Relaxed structures from a DFT study of these cases:
- N on O's site near the interface of amorphous Al2O3 on amorphous InGaZnO4
- N on O's site with added H near the interface of amorphous Al2O3 on amorphous InGaZnO4

They can include metastable forms and reference structures, such as a clean host or a free molecule. Learned potentials proposed many of the starting structures, and made any amorphous part.

A periodic cell (Al52Ga20HIn20NO157Zn20), relaxed in HSE06:
271
Lattice="11 0 0 0 11 0 0 0 25.6374" pbc="T T T"
O 7.574 9.461 0.215
O 0.259 9.902 0.222
Ga 8.302 3.747 0.297
In 2.584 3.95 0.481
Zn 6.904 0.221 0.646
O 5.699 7.193 0.632
Zn 3.539 0.548 0.664
In 9.405 9.07 1.038
Ga 5.686 5.308 1.055
O 8.983 5.319 1.072
In 10.954 6.129 1.138
In 3.579 7.52 1.05
O 1.391 7.707 1.104
O 5.835 3.22 1.162
O 3.835 5.398 1.273
O 3.053 2.209 1.633
O 9.081 2.677 1.607
Zn 10.99 2.88 1.61
O 3.336 9.814 1.581
O 0.386 0.95 1.718
Zn 1.459 9.64 1.811
O 0.92 4.468 2.173
O 5.809 0.282 2.318
O 9.657 7.527 2.504
O 8.807 10.552 2.483
Ga 5.813 2.103 2.555
O 6.383 5.565 2.841
Zn 8.447 5.791 2.925
Ga 10.371 0.284 3.08
O 4.3 7.706 3.054
Ga 2.85 2.02 3.433
Zn 8.858 2.852 3.514
O 0.413 9.717 3.48
In 4.271 9.882 3.46
O 1.07 6.711 3.686
O 7.168 2.048 3.802
O 4.607 2.664 3.868
Ga 10.749 7.967 3.931
Zn 5.005 4.672 3.969
Ga 1.356 4.871 3.953
O 2.907 0.351 4.143
In 7.386 10.905 4.127
Zn 2.889 7.109 4.24
O 9.314 4.543 4.257
In 6.025 7.328 4.256
O 1.645 3.008 4.359
O 6.027 9.385 4.405
O 10.122 1.447 4.481
O 3.219 5.179 4.546
O 7.901 6.9 4.984
Zn 1.603 10.163 5.03
O 2.968 8.819 5.106
Ga 5.715 2.41 5.49
O 6.186 4.208 5.508
O 8.742 10.084 5.517
Zn 0.128 2.973 5.662
O 10.618 8.118 5.72
O 6.584 0.884 5.928
O 0.865 4.928 5.877
In 8.249 5.007 5.946
O 5.07 6.837 6.095
In 2.794 4.054 6.362
In 9.786 0.547 6.494
In 8.646 8.228 6.548
O 4.147 2.347 6.563
Zn 0.274 6.561 6.702
O 0.838 10.742 6.729
In 3.904 8.311 6.892
Zn 2.753 0.967 7.049
O 9.727 2.62 7.02
O 1.493 2.558 7.177
O 4.173 10.412 7.226
Zn 5.643 5.415 7.38
O 9.39 6.319 7.356
O 1.73 7.719 7.604
In 6.418 10.823 7.653
O 7.432 4.446 7.777
O 7.066 8.809 7.806
O 3.995 4.515 7.989
Ga 0.848 9.34 7.961
O 8.46 0.429 8.155
In 8.097 2.57 8.509
Ga 4.431 2.741 8.54
O 6.096 1.906 8.643
O 10.168 9.086 8.687
In 0.236 3.071 8.793
Zn 8.544 5.536 9.007
O 4.191 8.344 8.985
O 3.356 1.194 9.058
Ga 3.916 10.261 9.095
O 5.93 6.128 9.273
O 2.018 9.844 9.363
O 10.947 1.135 9.508
Zn 2.291 7.471 9.496
O 9.435 3.817 9.629
In 6.292 8.158 9.659
O 5.708 10.399 9.736
Zn 1.678 0.649 10.048
O 1.668 3.894 10.024
In 9.389 10.931 10.004
O 8.348 7.069 10.231
Ga 10.01 7.911 10.168
O 4.521 3.436 10.363
Ga 4.737 5.288 10.378
O 0.512 6.921 10.394
Zn 6.144 1.239 10.548
O 8.098 1.504 10.586
O 3.232 6.387 10.747
H 2.761 9.649 11.131
Ga 2.88 3.036 11.207
O 9.772 9.377 11.333
In 1.194 5.323 11.624
O 2.181 1.417 11.708
In 9.188 2.85 11.739
O 5.905 8.479 11.928
N 3.335 9.334 11.902
O 5.454 5.935 12.026
Zn 7.543 6.282 11.976
Ga 4.199 7.527 11.97
O 5.263 1.242 12.233
O 10.943 3.694 12.258
O 8.12 4.526 12.404
Zn 4.912 10.369 12.446
O 2.844 4.265 12.533
O 10.13 1.096 12.791
Ga 0.957 1.253 13.073
Ga 9.779 8.927 13.13
O 8.284 7.759 13.223
Ga 2.237 9.074 13.41
Zn 4.34 4.961 13.456
O 0.514 8.242 13.485
O 3.326 7.29 13.553
Ga 5.927 2.067 13.696
O 0.591 5.597 13.671
Ga 6.656 8.433 13.743
O 7.779 2.19 13.779
O 5.871 3.869 14.037
Al 0.057 3.978 14.045
O 1.49 10.742 13.97
Al 7.761 4.063 14.067
O 6.193 10.177 14.065
O 1.026 2.535 14.342
O 9.479 9.935 14.612
Al 0.624 6.943 14.709
In 9.299 1.068 14.79
O 9.451 3.795 14.848
O 7.488 5.57 15.056
O 3.073 9.195 15.144
O 5.748 7.595 15.227
O 5.309 1.454 15.371
O 4.138 5.677 15.409
Al 3.655 7.48 15.353
O 10.185 7.218 15.662
Al 1.93 10.427 15.698
Al 6.166 10.927 15.664
Al 5.847 5.656 15.831
O 1.977 6.75 15.773
O 3.076 3.391 15.864
Al 1.409 2.515 16.098
O 0.673 4.254 16.148
Al 2.462 5.033 16.122
Al 8.612 6.492 16.114
Al 9.821 8.966 16.068
O 7.805 0.311 16.21
O 2.248 0.992 16.334
Al 4.599 2.75 16.432
O 8.183 8.259 16.39
O 0.448 9.654 16.409
O 10.536 1.861 16.458
Al 9.84 3.564 16.67
O 5.762 4.078 16.798
O 5.518 9.75 16.795
Al 6.498 8.214 16.927
O 8.089 2.783 17.247
O 8.931 5.118 17.217
O 3.969 7.656 17.312
O 6.683 6.383 17.356
Al 7.297 4.286 17.636
O 2.716 10.149 17.709
Al 7.897 1.129 17.773
O 4.297 1.916 17.942
O 2.529 5.202 17.889
Al 4.185 9.306 17.854
O 1.536 2.565 18.083
Al 0.975 9.567 18.114
Al 2.631 1.046 18.162
Al 2.736 6.869 18.345
O 10.318 3.497 18.511
Al 1.142 4.296 18.633
O 1.374 7.932 18.583
O 10.192 9.079 18.598
O 6.486 0.521 18.655
Al 10.885 1.779 18.654
O 6.713 8.481 18.715
O 0.864 0.196 18.849
O 9.324 0.794 18.75
O 0.11 5.736 18.901
Al 7.199 6.774 19.143
Al 9.454 5.035 19.214
O 7.459 4.726 19.339
O 8.934 6.82 19.327
Al 10.688 7.423 19.287
Al 5.116 1.494 19.48
O 4.543 9.343 19.637
Al 9.478 10.295 19.665
Al 6.374 9.957 19.794
O 3.337 0.873 19.898
O 3.466 6.735 19.955
O 1.868 4.242 20.348
O 5.951 6.378 20.351
O 0.441 1.909 20.46
O 5.98 2.793 20.458
O 7.987 10.158 20.506
Al 0.961 0.195 20.731
Al 4.847 7.757 20.737
Al 6.151 4.615 20.787
O 5.57 0.344 20.887
O 9.763 4.7 20.946
O 2.047 9.75 20.854
O 0.095 7.463 21.014
Al 3.741 10.45 20.951
Al 2.947 5.468 21.056
O 10.427 10.378 21.1
Al 1.297 2.998 21.474
O 6.197 8.775 21.457
O 4.372 4.564 21.638
Al 6.596 1.656 21.812
Al 0.057 5.768 21.808
Al 1.652 8.163 21.77
O 3.612 8.256 21.997
Al 7.587 9.611 22.133
O 8.256 2.34 22.246
O 1.826 6.28 22.151
O 7.18 4.847 22.303
Al 8.865 4.191 22.389
O 0.991 0.46 22.543
O 2.684 2.449 22.501
O 0.44 3.977 22.633
O 3.857 10.929 22.755
Al 4.14 3.354 22.907
Al 10.598 10.234 22.877
O 6.995 0.102 23.004
O 9.051 9.069 22.989
O 5.602 2.379 23.124
O 9.786 5.926 23.089
Al 2.46 0.848 23.305
O 0.755 8.848 23.271
O 5.035 6.46 23.594
Al 4.149 7.924 23.62
Al 6.576 5.758 23.704
Al 5.348 10.842 23.717
Al 9.283 7.453 23.751
Al 8.69 1.715 23.86
O 9.981 0.523 24.18
O 9.307 3.534 24.195
O 7.584 7.157 24.181
O 5.367 9.136 24.233
Al 0.093 3.922 24.32
O 4.06 3.472 24.673
O 2.833 8.058 24.753
O 2.134 0.527 24.962
Al 5.711 2.641 25.014
Al 1.041 8.39 25
O 6.691 4.612 25.096
O 5.189 0.808 25.213
O 7.497 1.954 25.173
O 0.999 5.119 25.212
O 10.266 7.654 25.218
Al 6.557 8.216 25.174
O 0.565 2.56 25.324
Al 0.426 0.735 25.486

A periodic cell (Al52Ga20In20O158Zn20), relaxed in r2SCAN:
270
Lattice="11 0 0 0 11 0 0 0 25.6374" pbc="T T T"
O 7.588 9.454 0.197
O 0.298 9.873 0.212
Ga 8.305 3.734 0.275
In 2.581 3.894 0.465
Zn 3.553 0.52 0.705
O 5.687 7.183 0.687
Zn 7.003 0.229 0.755
Ga 5.677 5.258 1.03
O 5.789 3.18 1.141
O 8.968 5.301 1.097
In 10.927 6.097 1.059
In 3.546 7.475 1.141
In 9.417 9.043 1.055
O 1.374 7.66 1.162
O 3.824 5.338 1.321
O 9.094 2.649 1.56
Zn 10.993 2.832 1.628
O 0.385 0.907 1.73
O 3.055 2.167 1.738
O 3.277 9.86 1.694
Zn 1.412 9.585 1.861
O 0.994 4.435 2.084
O 5.769 0.267 2.358
O 8.735 10.603 2.387
O 9.767 7.488 2.524
Ga 5.64 2.097 2.557
O 6.397 5.49 2.777
Zn 8.499 5.802 2.955
Ga 10.316 0.247 3.079
O 4.166 7.681 3.139
Zn 8.769 2.843 3.428
Ga 2.786 2.071 3.548
O 0.386 9.684 3.543
In 4.174 9.876 3.585
O 7.057 2.122 3.774
Ga 1.563 4.859 3.769
Zn 4.968 4.694 3.922
O 4.551 2.688 3.963
In 6.076 7.327 4.011
Ga 10.785 7.906 4.025
O 1.095 6.602 4.086
In 7.324 10.942 4.115
O 9.464 4.418 4.331
O 10.02 1.474 4.402
O 2.899 0.499 4.498
O 1.553 3.102 4.508
O 5.989 9.382 4.464
O 3.211 5.114 4.654
O 7.988 6.816 4.734
Zn 3.009 7.078 4.672
Zn 1.534 10.182 5.106
O 2.973 8.903 5.261
O 8.771 10.008 5.33
Zn 10.755 3.243 5.43
O 6.241 4.335 5.393
Ga 5.933 2.499 5.5
O 5.105 6.885 5.85
In 8.239 4.968 5.945
O 10.564 8.035 5.862
O 6.932 1.059 6.045
In 8.454 8.182 6.348
In 9.643 0.567 6.406
In 2.742 3.969 6.542
Zn 3.14 0.908 6.563
O 4.481 2.564 6.731
O 0.596 10.664 6.711
O 0.695 4.506 6.78
In 4.455 8.593 6.812
O 9.777 2.579 7.021
Zn 0.11 6.306 6.955
O 4.473 10.633 7.046
Zn 5.61 5.379 7.105
O 9.133 6.337 7.372
Ga 0.346 9.001 7.433
O 6.78 8.757 7.467
O 1.453 7.578 7.647
O 7.316 4.276 7.721
O 2.235 2.246 7.775
O 3.758 5.273 7.754
In 6.441 10.894 7.761
O 8.491 0.381 8.187
Ga 4.304 2.202 8.641
In 8.05 2.49 8.564
In 0.268 3.166 8.581
O 10.007 9.064 8.713
O 6.087 1.702 8.938
O 4.246 8.378 8.914
Zn 8.314 5.439 9.026
O 5.939 6 9.215
Zn 2.07 7.507 9.429
In 6.428 8.006 9.406
O 3.648 0.675 9.525
O 0.007 1.262 9.532
Ga 4.238 5.325 9.517
O 9.376 3.823 9.611
Zn 1.747 0.645 9.824
O 2.037 9.499 9.889
Ga 4.131 9.954 9.919
O 6.096 10.08 9.922
O 4.213 3.505 10.01
O 1.482 4.151 9.975
In 9.519 10.952 10
O 8.242 7.044 10.232
Ga 9.892 7.952 10.211
O 0.375 6.97 10.494
O 3.213 6.454 10.603
O 8.141 1.464 10.672
Zn 6.267 0.901 10.828
Ga 2.677 3.197 11.056
O 1.225 9.737 11.105
O 9.457 9.387 11.352
O 2.114 1.566 11.569
In 9.245 2.92 11.631
In 1.017 5.413 11.678
O 4.039 9.36 11.743
Ga 4.125 7.485 11.857
Zn 7.535 6.377 12.033
O 10.95 3.709 12.361
O 2.794 4.381 12.443
O 8.158 4.609 12.392
O 5.562 6.509 12.375
O 5.224 1.111 12.463
O 10.141 1.046 12.813
Ga 1.887 9.135 12.76
Ga 0.967 1.309 12.943
Zn 4.419 4.979 13.066
Ga 9.644 9.083 13.141
O 8.202 7.853 13.235
O 2.919 7.6 13.262
Zn 4.602 10.403 13.328
O 0.32 8.344 13.487
O 1.763 10.749 13.708
Ga 5.941 2.139 13.758
O 7.767 2.28 13.817
O 0.535 5.686 13.771
O 5.867 4.03 14.016
Al 7.895 4.115 14.048
Al 0.122 4.011 14.146
O 1.032 2.482 14.335
O 6.326 10.135 14.269
Ga 7.035 8.462 14.458
O 9.428 9.983 14.73
In 9.337 1.139 14.799
Al 0.544 7.099 14.76
O 9.491 3.766 14.888
O 3.993 5.743 15.028
Al 3.617 7.589 15.043
O 3.502 9.4 15.016
O 7.542 5.592 15.062
O 5.645 7.472 15.289
O 5.369 1.505 15.439
Al 5.743 5.47 15.369
Al 2.123 10.437 15.457
O 2.011 6.951 15.729
O 3.114 3.443 15.826
O 10.136 7.317 15.832
Al 6.246 10.984 15.834
Al 2.472 5.123 15.985
Al 1.484 2.522 16.064
O 0.737 4.287 16.052
O 2.327 0.979 16.243
Al 8.539 6.539 16.248
O 7.939 8.32 16.199
Al 9.859 9.074 16.238
O 0.644 9.657 16.212
O 7.885 0.411 16.291
O 10.574 1.889 16.514
Al 4.605 2.81 16.451
Al 9.825 3.574 16.706
O 5.708 4.213 16.709
O 5.581 9.765 16.894
Al 6.255 8.048 17.052
O 9.018 5.141 17.239
O 8.039 2.9 17.284
O 6.903 6.37 17.446
O 4.18 7.672 17.446
Al 7.253 4.467 17.609
O 2.81 10.197 17.708
Al 7.919 1.249 17.835
O 2.577 5.265 17.777
Al 4.24 9.352 17.924
Al 1.092 9.62 17.936
O 4.337 1.978 17.952
O 1.611 2.575 18.021
Al 2.695 1.058 18.114
Al 2.822 6.904 18.327
O 10.143 9.146 18.263
O 10.396 3.515 18.498
O 1.423 7.995 18.5
Al 10.938 1.788 18.599
Al 1.233 4.317 18.586
O 6.51 0.565 18.662
O 0.887 0.179 18.772
O 9.351 0.861 18.777
O 0.194 5.752 18.846
O 6.758 8.474 18.766
Al 9.52 5.05 19.175
Al 7.292 6.8 19.232
Al 10.785 7.435 19.199
O 9.039 6.879 19.313
O 7.509 4.77 19.363
Al 5.149 1.535 19.492
Al 9.513 10.299 19.571
O 4.591 9.369 19.693
Al 6.418 9.972 19.802
O 3.371 0.899 19.879
O 3.471 6.749 19.967
O 1.929 4.23 20.304
O 0.507 1.884 20.401
O 5.986 6.399 20.39
O 6.02 2.816 20.461
O 8.047 10.16 20.484
Al 1.022 0.167 20.67
Al 6.198 4.628 20.797
Al 4.878 7.771 20.774
O 2.137 9.751 20.843
O 5.609 0.37 20.892
O 9.807 4.725 20.906
O 0.184 7.49 20.931
O 10.509 10.287 20.991
Al 3.801 10.506 20.96
Al 2.974 5.465 21.06
Al 1.326 2.987 21.434
O 6.239 8.791 21.484
O 4.403 4.569 21.64
Al 6.628 1.666 21.824
Al 0.075 5.8 21.775
Al 1.721 8.162 21.758
O 3.639 8.195 22.046
Al 7.635 9.626 22.128
O 8.3 2.327 22.232
O 1.832 6.249 22.153
O 7.232 4.842 22.305
Al 8.926 4.184 22.368
O 1.021 0.439 22.493
O 2.706 2.44 22.477
O 0.421 3.927 22.594
Al 10.648 10.208 22.819
O 3.899 10.93 22.763
Al 4.159 3.352 22.906
O 7.026 0.099 23.015
O 9.801 5.948 23.043
O 9.102 9.062 22.955
O 5.631 2.39 23.124
Al 2.48 0.837 23.296
O 0.806 8.833 23.252
O 5.046 6.403 23.647
Al 6.608 5.735 23.709
Al 9.286 7.452 23.742
Al 4.156 7.87 23.678
Al 5.379 10.801 23.758
Al 8.713 1.686 23.857
O 10.026 0.506 24.149
O 9.335 3.528 24.189
O 7.596 7.148 24.198
Al 0.126 3.876 24.297
O 5.368 9.097 24.255
O 4.057 3.433 24.671
O 2.841 8.027 24.81
O 2.168 0.52 24.96
Al 5.716 2.587 25.017
Al 1.06 8.373 25.003
O 6.709 4.586 25.093
O 1.011 5.116 25.146
O 5.201 0.778 25.238
O 7.514 1.933 25.166
O 10.287 7.638 25.195
Al 6.558 8.195 25.214
O 0.609 2.539 25.337
Al 0.454 0.699 25.491
